Relaxed structures from a DFT study of these cases:
- the reaction O-H* + MoCl5 → O-MoCl4* + HCl at a full inhibitor layer of ethanol (bound by EtOH + OH* → C2H5O* + H2O; 3.4 per nm²), less one molecule per cell, on amorphous SiO2 with 4.1 OH per nm²
- MoCl5 adsorbed on a full inhibitor layer of ethanol (bound by EtOH + OH* → C2H5O* + H2O; 3.4 per nm²), less one molecule per cell, on amorphous SiO2 with 4.1 OH per nm²
- the reaction [C2H5O]* + MoCl5 → Cl* + [C2H5O]MoCl4 at a full inhibitor layer of ethanol (bound by EtOH + OH* → C2H5O* + H2O; 3.4 per nm²), less one molecule per cell, on amorphous SiO2 with 4.1 OH per nm²
- the reaction O-H* + MoCl5 → O-MoCl4* + HCl at a full inhibitor layer of ethanol (bound by EtOH + OH* → C2H5O* + H2O; 3.4 per nm²) on amorphous SiO2 with 4.1 OH per nm²
- the reaction [C2H5O]* + MoCl5 → Cl* + [C2H5O]MoCl4 at a full inhibitor layer of ethanol (bound by EtOH + OH* → C2H5O* + H2O; 3.4 per nm²) on amorphous SiO2 with 4.1 OH per nm²
- MoCl5 adsorbed on a full inhibitor layer of ethanol (bound by EtOH + OH* → C2H5O* + H2O; 3.4 per nm²) on amorphous SiO2 with 4.1 OH per nm²

They can include metastable forms and reference structures, such as a clean host or a free molecule. Learned potentials proposed many of the starting structures, and made any amorphous part.

A slab (C10Cl5H32MoO60Si29, net moment 1 μB), relaxed in r2SCAN+rVV10 with the first 34 atoms held:
137
Lattice="12.0481 0 0 -0.1842 12.0409 0 0 0 27.5" pbc="T T F"
H 6.495 8.504 6
H 1.397 2.37 6.221
H 5.891 4.253 6.189
H 11.44 11.547 6.235
O 0.269 11.591 6.618
O 0.771 2.226 6.933
O 8.161 3.645 7.092
H 10.633 4.226 7.212
Si 6.606 3.958 7.436
Si 6.571 8.685 7.449
Si 0.771 0.764 7.654
O 7.192 10.182 7.743
H 2.94 4.14 7.884
Si 9.444 3.98 8.027
O 5.941 2.668 8.148
O 7.549 7.546 8.092
O 5.076 8.57 8.086
O 2.237 0.405 8.21
O 6.488 5.182 8.481
O 9.145 0.083 8.704
O 11.695 0.874 8.784
O 9.067 5.368 8.81
O 3.884 10.753 8.875
O 9.703 2.679 8.951
Si 7.654 6.183 8.968
Si 7.948 10.878 9
Si 3.326 0.06 9.347
Si 10.2 1.178 9.301
Si 4.285 9.267 9.312
O 8.806 9.659 9.647
O 2.968 8.441 9.835
O 6.863 11.426 10.101
O 5.329 9.28 10.562
O 2.308 11.819 10.685
Si 3.024 4.306 9.325
O 3.066 5.902 9.439
O 4.467 1.161 9.656
Si 5.357 2.509 9.654
O 4.376 3.735 9.994
O 1.798 3.648 10.155
O 7.362 6.375 10.568
Si 2.857 7.019 10.553
O 6.546 2.619 10.746
O 10.334 1.087 10.906
O 1.383 6.78 11.195
Si 9.187 9.451 11.222
O 11.718 3.278 11.521
O 10.673 9.987 11.508
O 4.106 7.04 11.599
O 9.041 3.189 11.699
Si 1.279 3.341 11.659
Si 7.112 11.477 11.712
O 8.991 7.939 11.756
Si 10.439 2.372 11.901
Si 4.949 8.415 11.908
Si 7.608 2.461 11.951
Si 7.652 7.045 12.019
Si 1.979 0.313 12.12
O 7.905 0.877 12.087
O 8.192 10.363 12.085
O 1.95 1.952 12.202
O 0.288 11.852 12.329
O 6.391 7.977 12.462
O 1.627 4.617 12.647
Si 1.123 6.177 12.673
O 5.868 11.216 12.708
O 3.942 9.289 12.826
Si 11.354 10.67 12.805
O 7.863 6.052 13.311
O 11.649 6.256 13.251
O 2.707 11.651 13.265
O 10.676 1.904 13.417
O 7.109 2.926 13.409
O 0.182 9.448 13.423
O 1.914 7.243 13.63
O 10.286 11.354 13.83
Si 3.361 10.32 13.934
Si 1.148 8.522 14.327
Si 5.945 11.358 14.351
Si 10.195 0.796 14.502
H 5.41 6.577 14.552
H 5.247 8.331 14.622
O 6.104 0.885 14.675
Si 7.261 2.009 14.764
Si 11.186 6.649 14.776
O 9.668 7.114 14.769
O 8.683 1.234 14.893
Si 8.14 6.56 14.863
O 2.297 9.508 14.872
O 7.215 10.576 14.913
O 4.547 10.761 14.915
H 5.234 3.653 14.966
H 1.441 5.098 15.232
C 5.622 7.465 15.158
H 0.572 11.967 15.235
O 7.044 7.663 15.264
O 0.148 7.771 15.373
O 11.452 5.213 15.619
O 11.059 0.885 15.856
O 6.897 2.943 16.016
C 5.575 3.523 16.002
H 0.697 3.674 15.98
C 0.764 4.762 16.017
C 0.202 0.151 16.156
H 10.73 4.595 16.242
O 8.163 5.558 16.172
C 7.776 10.499 16.238
H 8.753 10.985 16.203
H 4.442 1.712 16.321
H 3.848 7.3 16.302
H 11.145 10.241 16.319
H 5.678 4.514 16.444
H 7.93 9.44 16.441
C 4.922 7.384 16.491
H 0.83 0.815 16.755
C 4.586 2.688 16.785
H 3.621 3.201 16.813
C 11.747 10.926 16.918
H 5.24 6.528 17.085
H 5.093 8.287 17.077
H 6.998 0.164 17.187
Cl 9.953 3.577 17.223
H 0.621 10.414 17.201
H 5.921 10.677 17.336
C 6.917 11.125 17.313
C 1.142 5.285 17.375
H 1.173 6.373 17.387
H 2.136 4.907 17.625
Cl 10.277 7.174 17.699
H 4.928 2.546 17.809
H 11.193 11.164 17.827
Mo 8.567 5.551 18.032
H 0.441 4.947 18.137
H 7.383 10.948 18.284
Cl 7.295 7.316 18.725
Cl 6.937 4.13 18.802
Cl 9.692 5.144 19.997

A slab (C10Cl4H31MoO60Si29, net moment 1 μB), relaxed in r2SCAN+rVV10 with the first 34 atoms held:
135
Lattice="12.0481 0 0 -0.1842 12.0409 0 0 0 27.5" pbc="T T F"
H 6.495 8.504 6
H 1.397 2.37 6.221
H 5.891 4.253 6.189
H 11.44 11.547 6.235
O 0.269 11.591 6.618
O 0.771 2.226 6.933
O 8.161 3.645 7.092
H 10.633 4.226 7.212
Si 6.606 3.958 7.436
Si 6.571 8.685 7.449
Si 0.771 0.764 7.654
O 7.192 10.182 7.743
H 2.94 4.14 7.884
Si 9.444 3.98 8.027
O 5.941 2.668 8.148
O 7.549 7.546 8.092
O 5.076 8.57 8.086
O 2.237 0.405 8.21
O 6.488 5.182 8.481
O 9.145 0.083 8.704
O 11.695 0.874 8.784
O 9.067 5.368 8.81
O 3.884 10.753 8.875
O 9.703 2.679 8.951
Si 7.654 6.183 8.968
Si 7.948 10.878 9
Si 3.326 0.06 9.347
Si 10.2 1.178 9.301
Si 4.285 9.267 9.312
O 8.806 9.659 9.647
O 2.968 8.441 9.835
O 6.863 11.426 10.101
O 5.329 9.28 10.562
O 2.308 11.819 10.685
Si 3.015 4.301 9.328
O 3.024 5.897 9.457
O 4.466 1.165 9.659
Si 5.359 2.515 9.658
O 4.378 3.745 9.99
O 1.801 3.613 10.154
O 7.336 6.391 10.548
Si 2.846 7.023 10.569
O 6.542 2.63 10.764
O 10.344 1.096 10.905
Si 9.197 9.465 11.216
O 1.391 6.782 11.257
O 10.688 9.983 11.501
O 11.733 3.284 11.557
O 4.115 7.038 11.592
O 9.046 3.19 11.729
Si 1.3 3.327 11.668
O 8.997 7.948 11.718
Si 7.113 11.485 11.713
Si 10.449 2.372 11.911
Si 4.962 8.407 11.912
Si 7.606 2.467 11.971
Si 7.663 7.06 11.98
Si 1.995 0.296 12.13
O 7.913 0.884 12.081
O 8.194 10.369 12.083
O 1.956 1.933 12.216
O 0.31 11.823 12.352
O 6.398 7.959 12.484
O 1.698 4.593 12.647
Si 1.176 6.144 12.736
O 5.869 11.252 12.719
Si 11.377 10.634 12.809
O 3.977 9.267 12.861
O 7.949 6.026 13.21
O 2.739 11.634 13.262
O 10.694 1.873 13.416
O 7.104 2.911 13.442
O 11.727 6.133 13.377
O 0.198 9.405 13.419
O 1.948 7.239 13.674
O 10.298 11.312 13.826
Si 3.382 10.307 13.952
Si 1.164 8.512 14.362
Si 5.949 11.37 14.366
Si 10.21 0.754 14.489
O 6.101 0.89 14.745
Si 8.285 6.519 14.734
O 9.726 7.262 14.674
Si 7.284 1.992 14.793
H 0.105 3.915 14.776
Si 11.2 6.657 14.842
H 5.245 8.021 14.821
O 8.697 1.193 14.87
O 2.304 9.519 14.889
O 7.229 10.579 14.889
O 4.565 10.751 14.936
H 5.494 6.287 15.038
H 0.6 11.951 15.217
O 7.161 7.513 15.283
C 5.757 7.276 15.432
O 0.17 7.786 15.425
H 5.143 3.502 15.472
H 1.89 5.562 15.499
O 11.073 0.835 15.843
C 0.127 4.311 15.793
O 8.496 5.304 15.84
O 11.142 5.361 15.865
C 0.235 0.135 16.14
O 7.044 2.901 16.091
H 8.853 10.766 16.115
H 2.181 3.96 16.168
C 1.495 4.811 16.185
C 7.81 10.452 16.199
H 11.22 10.21 16.337
C 5.759 3.469 16.38
H 7.806 9.389 16.43
H 11.831 3.531 16.467
H 0.853 0.822 16.724
H 5.942 4.497 16.699
C 5.355 7.417 16.879
C 11.814 10.914 16.922
H 4.281 7.243 16.983
H 7.382 0.276 17.147
H 4.846 1.67 17.136
H 1.482 5.229 17.19
H 5.576 8.423 17.239
H 0.7 10.423 17.201
H 6.044 10.978 17.333
C 7.105 11.238 17.282
C 5.075 2.682 17.473
Cl 9.671 2.903 17.536
Mo 9.397 5.176 17.469
H 5.891 6.71 17.514
Cl 9.347 7.514 17.737
H 4.145 3.174 17.767
H 11.263 11.151 17.833
H 7.555 10.986 18.245
H 5.723 2.623 18.349
Cl 7.684 5.001 18.928
Cl 11.233 5.295 18.867

A slab (C10H32O60Si29), relaxed in r2SCAN+rVV10 with the first 34 atoms held:
131
Lattice="12.0481 0 0 -0.1842 12.0409 0 0 0 27.5" pbc="T T F"
H 6.495 8.504 6
H 1.397 2.37 6.221
H 5.891 4.253 6.189
H 11.44 11.547 6.235
O 0.269 11.591 6.618
O 0.771 2.226 6.933
O 8.161 3.645 7.092
H 10.633 4.226 7.212
Si 6.606 3.958 7.436
Si 6.571 8.685 7.449
Si 0.771 0.764 7.654
O 7.192 10.182 7.743
H 2.94 4.14 7.884
Si 9.444 3.98 8.027
O 5.941 2.668 8.148
O 7.549 7.546 8.092
O 5.076 8.57 8.086
O 2.237 0.405 8.21
O 6.488 5.182 8.481
O 9.145 0.083 8.704
O 11.695 0.874 8.784
O 9.067 5.368 8.81
O 3.884 10.753 8.875
O 9.703 2.679 8.951
Si 7.654 6.183 8.968
Si 7.948 10.878 9
Si 3.326 0.06 9.347
Si 10.2 1.178 9.301
Si 4.285 9.267 9.312
O 8.806 9.659 9.647
O 2.968 8.441 9.835
O 6.863 11.426 10.101
O 5.329 9.28 10.562
O 2.308 11.819 10.685
Si 3.013 4.297 9.33
O 2.999 5.892 9.471
O 4.467 1.167 9.661
Si 5.362 2.517 9.663
O 4.383 3.751 9.987
O 1.807 3.592 10.156
O 7.292 6.474 10.507
Si 2.85 7.025 10.58
O 6.537 2.633 10.783
O 10.345 1.091 10.903
Si 9.193 9.479 11.215
O 1.414 6.798 11.306
O 10.682 10.001 11.481
O 11.735 3.276 11.551
O 4.135 7.031 11.585
Si 1.301 3.31 11.67
O 9.01 7.965 11.733
Si 7.101 11.493 11.715
O 9.049 3.172 11.752
Si 10.457 2.36 11.919
Si 7.674 7.07 11.947
Si 4.98 8.395 11.917
Si 7.606 2.459 11.99
Si 2.005 0.283 12.138
O 7.927 0.878 12.072
O 8.166 10.357 12.093
O 1.962 1.919 12.221
O 0.321 11.809 12.359
O 6.411 7.942 12.523
O 1.7 4.571 12.651
O 5.859 11.305 12.74
Si 1.174 6.115 12.762
Si 11.405 10.603 12.793
O 3.999 9.24 12.884
O 8.004 5.89 12.977
O 0.241 9.358 13.339
O 2.753 11.61 13.263
O 10.756 1.816 13.4
O 11.703 6.116 13.353
O 7.088 2.863 13.472
O 1.925 7.173 13.761
O 10.317 11.229 13.833
Si 3.381 10.28 13.962
H 5.695 5.736 14.162
Si 1.138 8.487 14.364
Si 5.951 11.383 14.394
Si 10.273 0.687 14.458
Si 8.501 5.712 14.508
H 8.434 9.087 14.535
O 9.201 4.247 14.613
O 8.762 1.125 14.823
Si 7.376 1.972 14.82
H 1.072 2.36 14.808
O 6.176 0.877 14.867
Si 11.253 6.53 14.874
O 9.663 6.815 14.878
O 2.287 9.495 14.888
O 4.574 10.73 14.942
H 6.792 8.653 15.022
O 7.249 10.679 15.006
H 9.99 4.208 15.17
C 5.889 5.671 15.237
C 7.627 9.323 15.233
O 0.053 7.832 15.397
H 5.733 4.637 15.546
O 7.264 6.01 15.5
H 5.07 7.634 15.657
O 11.223 0.694 15.767
O 11.592 5.26 15.844
C 1.088 2.161 15.88
H 3.94 6.295 15.851
C 4.978 6.602 16
H 1.744 1.308 16.065
O 7.24 2.901 16.133
H 11.078 2.723 16.199
C 11.74 1.87 16.386
H 1.507 3.038 16.378
C 8.089 9.178 16.663
H 8.381 8.146 16.852
H 8.944 9.831 16.853
H 5.202 6.573 17.068
H 5.753 2.007 17.263
C 11.616 5.362 17.28
H 7.734 0.487 17.375
C 6.76 2.419 17.391
H 7.284 9.444 17.351
H 11.742 1.688 17.465
H 9.757 4.296 17.58
H 0.215 4.555 17.629
H 9.581 6.055 17.563
H 0.034 6.311 17.563
C 10.23 5.235 17.876
C 7.685 1.384 17.996
H 6.687 3.299 18.036
H 8.696 1.783 18.096
H 7.326 1.093 18.986
H 10.296 5.254 18.966

A slab (C10Cl5H32MoO60Si29, net moment 1 μB), relaxed in r2SCAN+rVV10 with the first 34 atoms held:
137
Lattice="12.0481 0 0 -0.1842 12.0409 0 0 0 27.5" pbc="T T F"
H 6.495 8.504 6
H 1.397 2.37 6.221
H 5.891 4.253 6.189
H 11.44 11.547 6.235
O 0.269 11.591 6.618
O 0.771 2.226 6.933
O 8.161 3.645 7.092
H 10.633 4.226 7.212
Si 6.606 3.958 7.436
Si 6.571 8.685 7.449
Si 0.771 0.764 7.654
O 7.192 10.182 7.743
H 2.94 4.14 7.884
Si 9.444 3.98 8.027
O 5.941 2.668 8.148
O 7.549 7.546 8.092
O 5.076 8.57 8.086
O 2.237 0.405 8.21
O 6.488 5.182 8.481
O 9.145 0.083 8.704
O 11.695 0.874 8.784
O 9.067 5.368 8.81
O 3.884 10.753 8.875
O 9.703 2.679 8.951
Si 7.654 6.183 8.968
Si 7.948 10.878 9
Si 3.326 0.06 9.347
Si 10.2 1.178 9.301
Si 4.285 9.267 9.312
O 8.806 9.659 9.647
O 2.968 8.441 9.835
O 6.863 11.426 10.101
O 5.329 9.28 10.562
O 2.308 11.819 10.685
Si 3.016 4.298 9.329
O 3.009 5.893 9.461
O 4.465 1.167 9.661
Si 5.361 2.516 9.66
O 4.383 3.749 9.989
O 1.81 3.594 10.158
O 7.293 6.471 10.508
Si 2.854 7.022 10.574
O 6.539 2.628 10.773
O 10.346 1.098 10.904
Si 9.186 9.477 11.22
O 1.413 6.786 11.287
O 11.733 3.286 11.543
O 10.67 10.012 11.507
O 4.135 7.027 11.581
O 9.039 3.178 11.749
Si 1.299 3.312 11.669
O 9.005 7.963 11.734
Si 7.097 11.493 11.716
Si 10.45 2.376 11.907
Si 4.978 8.393 11.916
Si 7.598 2.458 11.986
Si 7.671 7.065 11.953
Si 2.006 0.28 12.139
O 7.928 0.879 12.071
O 8.164 10.359 12.095
O 1.955 1.919 12.227
O 0.323 11.807 12.365
O 6.408 7.942 12.521
O 1.702 4.57 12.655
Si 1.168 6.118 12.749
O 5.854 11.302 12.736
Si 11.399 10.613 12.815
O 3.992 9.24 12.873
O 7.99 5.885 12.984
O 11.697 6.124 13.327
O 2.754 11.608 13.265
O 10.75 1.838 13.393
O 0.209 9.364 13.382
O 7.054 2.864 13.457
O 1.922 7.179 13.74
O 10.332 11.277 13.866
Si 3.381 10.272 13.963
H 3.761 3.024 14.252
H 5.713 5.427 14.287
Si 1.132 8.477 14.377
Si 5.957 11.369 14.393
Si 10.234 0.738 14.451
Si 8.496 5.711 14.518
O 9.179 4.237 14.615
H 8.607 9.198 14.605
O 8.729 1.146 14.821
Si 7.331 1.99 14.819
O 6.162 0.866 14.856
Si 11.254 6.501 14.865
O 9.669 6.807 14.863
H 6.962 8.63 14.908
O 2.284 9.489 14.883
O 4.578 10.718 14.938
O 7.265 10.682 14.989
H 3.37 1.52 15.097
H 1.372 3.059 15.092
H 5.117 7.696 15.123
C 3.501 2.595 15.222
H 9.968 4.179 15.173
C 7.719 9.348 15.223
C 5.894 5.685 15.337
O 0.068 7.789 15.405
O 7.277 6.038 15.517
C 2.242 3.246 15.724
H 3.96 6.51 15.726
O 11.582 5.19 15.773
C 5.004 6.825 15.77
H 4.328 2.777 15.909
H 2.357 4.325 15.876
H 5.703 4.797 15.939
Cl 11.371 0.917 16.133
O 7.161 2.941 16.099
C 8.043 9.179 16.687
H 5.227 7.121 16.797
H 8.381 8.159 16.87
O 1.886 2.708 17.017
H 8.829 9.874 16.991
C 11.672 5.177 17.215
H 7.158 9.364 17.299
H 6.264 1.596 17.403
C 6.908 2.481 17.435
H 11.64 4.123 17.496
H 0.601 5.58 17.501
H 9.575 5.564 17.587
H 8.739 1.362 17.698
H 10.604 7.007 17.66
H 6.349 3.28 17.929
C 10.555 5.941 17.889
C 8.198 2.185 18.167
H 8.846 3.064 18.174
Cl 3.624 4.629 18.355
Mo 2.323 2.713 18.746
H 10.645 5.828 18.971
Cl 1.076 0.834 19.248
H 7.984 1.909 19.201
Cl 4.162 1.688 19.568
Cl 1.039 3.922 20.162

A slab (C8ClH27O59Si29), relaxed in r2SCAN+rVV10 with the first 34 atoms held:
124
Lattice="12.0481 0 0 -0.1842 12.0409 0 0 0 27.5" pbc="T T F"
H 6.495 8.504 6
H 1.397 2.37 6.221
H 5.891 4.253 6.189
H 11.44 11.547 6.235
O 0.269 11.591 6.618
O 0.771 2.226 6.933
O 8.161 3.645 7.092
H 10.633 4.226 7.212
Si 6.606 3.958 7.436
Si 6.571 8.685 7.449
Si 0.771 0.764 7.654
O 7.192 10.182 7.743
H 2.94 4.14 7.884
Si 9.444 3.98 8.027
O 5.941 2.668 8.148
O 7.549 7.546 8.092
O 5.076 8.57 8.086
O 2.237 0.405 8.21
O 6.488 5.182 8.481
O 9.145 0.083 8.704
O 11.695 0.874 8.784
O 9.067 5.368 8.81
O 3.884 10.753 8.875
O 9.703 2.679 8.951
Si 7.654 6.183 8.968
Si 7.948 10.878 9
Si 3.326 0.06 9.347
Si 10.2 1.178 9.301
Si 4.285 9.267 9.312
O 8.806 9.659 9.647
O 2.968 8.441 9.835
O 6.863 11.426 10.101
O 5.329 9.28 10.562
O 2.308 11.819 10.685
Si 3.011 4.295 9.329
O 3.007 5.891 9.462
O 4.468 1.165 9.66
Si 5.359 2.517 9.66
O 4.379 3.748 9.987
O 1.804 3.59 10.152
O 7.301 6.467 10.511
Si 2.853 7.022 10.573
O 6.535 2.632 10.776
O 10.342 1.093 10.903
Si 9.184 9.481 11.221
O 1.411 6.798 11.283
O 11.732 3.277 11.547
O 10.665 10.018 11.509
O 4.135 7.029 11.58
O 9.041 3.176 11.745
Si 1.3 3.31 11.669
O 9.008 7.966 11.737
Si 7.093 11.495 11.716
Si 10.45 2.369 11.908
Si 4.98 8.392 11.916
Si 7.599 2.459 11.984
Si 7.678 7.064 11.954
Si 2.003 0.283 12.137
O 7.925 0.879 12.068
O 8.156 10.357 12.099
O 1.959 1.918 12.219
O 0.318 11.809 12.362
O 6.412 7.938 12.519
O 1.698 4.576 12.639
Si 1.167 6.118 12.739
O 5.849 11.312 12.739
Si 11.404 10.611 12.814
O 4.002 9.235 12.886
O 8.006 5.892 12.994
O 11.69 6.138 13.309
O 2.745 11.598 13.256
O 10.738 1.825 13.395
O 0.214 9.359 13.373
O 7.068 2.864 13.462
O 1.921 7.174 13.737
O 10.346 11.264 13.883
Si 3.369 10.271 13.961
H 5.638 6.125 14.292
Si 1.13 8.469 14.37
Si 5.928 11.383 14.394
Si 10.229 0.724 14.451
Si 8.52 5.67 14.517
H 8.148 8.89 14.549
O 9.206 4.197 14.589
O 8.714 1.107 14.804
Si 7.338 1.979 14.816
O 6.147 0.879 14.861
Si 11.273 6.484 14.859
O 9.684 6.762 14.904
O 2.279 9.481 14.886
O 4.554 10.732 14.944
O 7.21 10.648 15.012
H 10.029 4.135 15.094
H 5.766 4.599 15.179
H 6.494 8.703 15.153
C 5.91 5.679 15.255
C 7.427 9.26 15.282
O 0.065 7.785 15.404
O 7.295 5.944 15.528
O 11.657 5.167 15.734
O 7.211 2.905 16.127
Cl 11.325 0.935 16.161
H 4.013 6.048 16.169
C 5.067 6.252 16.369
H 5.198 7.333 16.45
C 7.959 9.105 16.685
H 8.885 9.672 16.805
H 8.159 8.053 16.884
H 5.617 2.091 17.166
C 11.754 5.128 17.17
H 5.333 5.799 17.326
H 7.524 0.484 17.379
C 6.632 2.452 17.357
H 0.372 4.295 17.402
H 7.23 9.469 17.413
H 9.929 4.004 17.459
H 0.178 6.053 17.521
H 9.721 5.758 17.582
C 10.395 4.929 17.81
C 7.467 1.373 18.012
H 6.566 3.336 17.996
H 8.482 1.726 18.197
H 10.503 4.866 18.894
H 7.02 1.081 18.965

A molecule (C2Cl4H5MoO, net moment 1 μB), relaxed in r2SCAN+rVV10:
13
C2Cl4H5MoO
C 1.472 1.078 -0.432
C -0.021 1.235 -0.566
O -0.708 0.403 0.381
H 1.804 1.343 0.571
H 1.965 1.74 -1.146
H 1.77 0.053 -0.653
H -0.357 2.251 -0.354
H -0.381 0.922 -1.551
Mo -1.018 -1.336 0.699
Cl -0.77 -1.744 -1.589
Cl -1.248 -1.048 2.984
Cl -3.144 -2.072 0.585
Cl 0.636 -2.824 1.072

A slab (C8Cl5H28MoO60Si29, net moment 1 μB), relaxed in r2SCAN+rVV10 with the first 34 atoms held:
131
Lattice="12.0481 0 0 -0.1842 12.0409 0 0 0 27.5" pbc="T T F"
H 6.495 8.504 6
H 1.397 2.37 6.221
H 5.891 4.253 6.189
H 11.44 11.547 6.235
O 0.269 11.591 6.618
O 0.771 2.226 6.933
O 8.161 3.645 7.092
H 10.633 4.226 7.212
Si 6.606 3.958 7.436
Si 6.571 8.685 7.449
Si 0.771 0.764 7.654
O 7.192 10.182 7.743
H 2.94 4.14 7.884
Si 9.444 3.98 8.027
O 5.941 2.668 8.148
O 7.549 7.546 8.092
O 5.076 8.57 8.086
O 2.237 0.405 8.21
O 6.488 5.182 8.481
O 9.145 0.083 8.704
O 11.695 0.874 8.784
O 9.067 5.368 8.81
O 3.884 10.753 8.875
O 9.703 2.679 8.951
Si 7.654 6.183 8.968
Si 7.948 10.878 9
Si 3.326 0.06 9.347
Si 10.2 1.178 9.301
Si 4.285 9.267 9.312
O 8.806 9.659 9.647
O 2.968 8.441 9.835
O 6.863 11.426 10.101
O 5.329 9.28 10.562
O 2.308 11.819 10.685
Si 3.009 4.295 9.33
O 3.006 5.889 9.475
O 4.468 1.164 9.659
Si 5.358 2.515 9.66
O 4.378 3.746 9.988
O 1.8 3.587 10.148
O 7.3 6.461 10.513
Si 2.85 7.026 10.579
O 6.528 2.625 10.785
O 10.336 1.092 10.902
Si 9.192 9.474 11.217
O 1.403 6.81 11.283
O 11.721 3.28 11.542
O 10.676 10.004 11.495
O 4.129 7.04 11.591
O 9.033 3.172 11.748
Si 1.288 3.313 11.663
O 9.014 7.958 11.728
Si 7.104 11.485 11.716
Si 10.446 2.363 11.915
Si 4.982 8.4 11.924
Si 7.598 2.447 11.986
Si 7.679 7.068 11.951
Si 1.99 0.286 12.13
O 7.927 0.871 12.077
O 8.17 10.355 12.091
O 1.946 1.922 12.22
O 0.308 11.81 12.343
O 6.415 7.938 12.519
O 1.688 4.583 12.628
Si 1.158 6.127 12.736
O 5.868 11.298 12.748
Si 11.396 10.612 12.805
O 4.011 9.249 12.9
O 8.002 5.893 12.996
O 11.693 6.146 13.331
O 2.723 11.603 13.256
O 10.739 1.819 13.393
O 0.217 9.364 13.369
O 7.071 2.837 13.475
O 1.921 7.178 13.736
H 5.187 5.707 13.907
O 10.35 11.265 13.87
Si 3.357 10.284 13.967
Si 1.126 8.473 14.366
Si 5.927 11.339 14.396
Si 10.274 0.725 14.488
O 9.318 4.136 14.53
Si 8.592 5.582 14.466
Si 7.363 1.94 14.816
O 6.205 0.825 14.906
O 8.749 1.115 14.858
Si 11.271 6.489 14.89
O 9.671 6.738 14.876
O 2.274 9.483 14.89
O 7.137 10.412 14.913
C 5.032 5.962 14.957
H 4.24 6.712 15.01
O 4.515 10.783 14.957
H 10.074 4.079 15.137
H 6.637 7.406 15.072
H 2.144 4.683 15.312
H 1.099 0.714 15.361
O 0.07 7.791 15.409
H 4.697 5.07 15.49
O 7.347 5.5 15.513
C 6.296 6.498 15.579
H 1.229 3.212 15.675
O 11.136 0.882 15.841
O 11.539 5.21 15.842
H 7.162 3.919 15.915
H 0.123 11.25 15.864
H 8.972 8.866 16.018
C 0.37 0.286 16.061
O 7.16 2.937 16.114
C 1.648 4.123 16.107
C 7.295 10.175 16.33
H 9.414 10.542 16.39
H 6.159 6.722 16.637
H 6.576 9.404 16.628
C 8.709 9.74 16.614
H 2.405 3.843 16.844
C 0.563 4.941 16.765
H 7.055 11.088 16.887
H 0.949 5.891 17.143
C 0.79 0.535 17.488
H 0.11 4.399 17.597
H 1.767 0.085 17.674
H 0.857 1.605 17.688
H 8.808 9.488 17.672
Cl 5.463 1.272 17.959
Cl 8.924 4.212 18.118
H 0.065 0.101 18.178
Cl 8.655 0.964 18.151
Cl 5.617 4.464 18.32
Mo 7.178 2.731 18.359
Cl 7.229 2.683 20.598

A slab (C8Cl5H28MoO60Si29, net moment 1 μB), relaxed in r2SCAN+rVV10 with the first 34 atoms held:
131
Lattice="12.0481 0 0 -0.1842 12.0409 0 0 0 27.5" pbc="T T F"
H 6.495 8.504 6
H 1.397 2.37 6.221
H 5.891 4.253 6.189
H 11.44 11.547 6.235
O 0.269 11.591 6.618
O 0.771 2.226 6.933
O 8.161 3.645 7.092
H 10.633 4.226 7.212
Si 6.606 3.958 7.436
Si 6.571 8.685 7.449
Si 0.771 0.764 7.654
O 7.192 10.182 7.743
H 2.94 4.14 7.884
Si 9.444 3.98 8.027
O 5.941 2.668 8.148
O 7.549 7.546 8.092
O 5.076 8.57 8.086
O 2.237 0.405 8.21
O 6.488 5.182 8.481
O 9.145 0.083 8.704
O 11.695 0.874 8.784
O 9.067 5.368 8.81
O 3.884 10.753 8.875
O 9.703 2.679 8.951
Si 7.654 6.183 8.968
Si 7.948 10.878 9
Si 3.326 0.06 9.347
Si 10.2 1.178 9.301
Si 4.285 9.267 9.312
O 8.806 9.659 9.647
O 2.968 8.441 9.835
O 6.863 11.426 10.101
O 5.329 9.28 10.562
O 2.308 11.819 10.685
Si 3.011 4.296 9.33
O 3.01 5.891 9.473
O 4.468 1.164 9.659
Si 5.359 2.515 9.661
O 4.379 3.746 9.988
O 1.801 3.589 10.147
O 7.304 6.461 10.514
Si 2.853 7.026 10.579
O 6.531 2.625 10.783
O 10.343 1.098 10.902
Si 9.193 9.477 11.217
O 1.407 6.8 11.287
O 10.674 10.013 11.493
O 11.728 3.285 11.55
O 4.131 7.041 11.59
O 9.036 3.173 11.748
Si 1.296 3.312 11.663
O 9.019 7.959 11.728
Si 7.104 11.485 11.716
Si 10.45 2.366 11.919
Si 4.983 8.401 11.925
Si 7.601 2.446 11.983
Si 7.682 7.071 11.952
Si 1.993 0.286 12.13
O 7.932 0.87 12.069
O 8.168 10.353 12.092
O 1.954 1.922 12.219
O 0.31 11.815 12.346
O 6.417 7.94 12.517
O 1.712 4.577 12.633
Si 1.175 6.119 12.743
O 5.868 11.3 12.748
Si 11.399 10.614 12.803
O 4.013 9.247 12.904
O 8.005 5.902 13.003
O 2.728 11.6 13.251
O 10.742 1.825 13.397
O 11.717 6.107 13.355
O 0.222 9.362 13.354
O 7.07 2.829 13.472
O 1.928 7.181 13.737
H 5.206 5.632 13.877
O 10.358 11.264 13.877
Si 3.356 10.283 13.969
Si 1.122 8.474 14.362
Si 5.927 11.334 14.397
Si 10.294 0.726 14.494
O 9.3 4.13 14.533
Si 8.585 5.582 14.474
O 8.761 1.113 14.849
Si 7.373 1.934 14.812
O 6.217 0.817 14.909
C 5.023 5.909 14.917
Si 11.274 6.472 14.903
H 4.223 6.653 14.932
O 9.675 6.725 14.896
O 2.266 9.487 14.889
O 7.13 10.394 14.91
H 6.594 7.386 15.047
O 4.513 10.785 14.959
H 1.035 4.066 15.154
H 10.047 4.095 15.153
H 1.778 0.879 15.406
O 0.061 7.793 15.395
H 4.682 5.026 15.461
O 7.337 5.5 15.518
C 6.265 6.476 15.557
O 11.184 0.906 15.82
H 7.16 3.909 15.919
O 11.504 5.203 15.879
H -0.109 11.097 15.866
H 8.983 8.863 15.998
O 7.163 2.927 16.112
C 0.632 4.402 16.116
C 7.273 10.126 16.322
C 0.078 0.007 16.411
C 1.462 0.615 16.418
H 2.078 5.991 16.374
H 9.379 10.541 16.408
H 0.271 3.521 16.649
H 6.105 6.706 16.61
H 6.57 9.331 16.59
C 8.693 9.717 16.611
H 1.998 11.943 16.823
C 1.67 5.141 16.924
H 7.005 11.018 16.9
H 1.49 1.514 17.034
H 2.497 4.469 17.163
H 11.598 11.845 17.429
H 8.793 9.446 17.664
H 1.242 5.504 17.859
Cl 5.462 1.294 17.96
Cl 8.993 4.128 18.082
Cl 8.653 0.894 18.164
Mo 7.212 2.707 18.359
Cl 5.708 4.493 18.374
Cl 7.281 2.641 20.597
